Relaxed crystal structures

Ba3P2S8 (P-3m1), relaxed in HSE06:
{"group": "P-3m1", "cell": {"a": 6.693, "c": 8.713}, "sites": [["Ba", "1a", 0, 0, 0], ["Ba", "2d", "1/3", "2/3", 0.368], ["P", "2d", "1/3", "2/3", 0.7836], ["S", "2d", "1/3", "2/3", 0.0138], ["S", "6i", 0.1709, 0.8291, 0.6931]]}

BaErAgS3 (C2/m), relaxed in HSE06:
{"group": "C2/m", "cell": {"a": 17.452, "b": 4.03, "c": 8.554, "beta": 102.98}, "sites": [["Ag", "4i", 0.0189, 0, 0.7105], ["Ba", "4i", 0.3644, 0, 0.9298], ["Er", "4i", 0.3362, 0, 0.4202], ["S", "2a", 0, 0, 0], ["S", "2d", 0, 0.5, 0.5], ["S", "4i", 0.1751, 0, 0.3702], ["S", "4i", 0.1766, 0, 0.7997]]}

BaCu2S2 (Pnma), relaxed in HSE06:
{"group": "Pnma", "cell": {"a": 9.336, "b": 4.045, "c": 10.353}, "sites": [["Ba", "4c", 0.2421, 0.25, 0.177], ["Cu", "4c", 0.0547, 0.25, 0.8893], ["Cu", "4c", 0.0837, 0.25, 0.4551], ["S", "4c", 0.3412, 0.25, 0.461], ["S", "4c", 0.4817, 0.25, 0.8321]]}

Ba2CuO2I (P21/m), relaxed in HSE06:
{"group": "P2_1/m", "cell": {"a": 11.16, "b": 4.368, "c": 14.149, "beta": 91.78}, "sites": [["Ba", "2e", 0.0795, 0.25, 0.4064], ["Ba", "2e", 0.2029, 0.25, 0.8935], ["Ba", "2e", 0.59, 0.25, 0.3172], ["Ba", "2e", 0.6688, 0.25, 0.8586], ["Cu", "2e", 0.1674, 0.25, 0.6539], ["Cu", "2e", 0.568, 0.25, 0.0918], ["O", "2e", 0.0339, 0.25, 0.5803], ["O", "2e", 0.3007, 0.25, 0.7294], ["O", "2e", 0.4446, 0.25, 0.1711], ["O", "2e", 0.7102, 0.25, 0.0348], ["I", "2e", 0.0645, 0.25, 0.1445], ["I", "2e", 0.6519, 0.25, 0.5888]]}

Ba8Bi4H2O (I4/mmm), relaxed in HSE06:
{"group": "I4/mmm", "cell": {"a": 5.246, "c": 38.442}, "sites": [["Ba", "4c", 0, 0.5, 0], ["Ba", "4d", 0, 0.5, 0.25], ["Ba", "4e", 0, 0, 0.0844], ["Ba", "4e", 0, 0, 0.34], ["Bi", "4e", 0, 0, 0.1799], ["Bi", "4e", 0, 0, 0.4326], ["O", "2a", 0, 0, 0], ["H", "4e", 0, 0, 0.271]]}

Ba2SmSbO6 (Fm-3m), relaxed in HSE06:
{"group": "Fm-3m", "cell": {"a": 8.52}, "sites": [["Ba", "8c", 0.25, 0.25, 0.25], ["Sm", "4a", 0, 0, 0], ["Sb", "4b", 0.5, 0.5, 0.5], ["O", "24e", 0.2672, 0, 0]]}
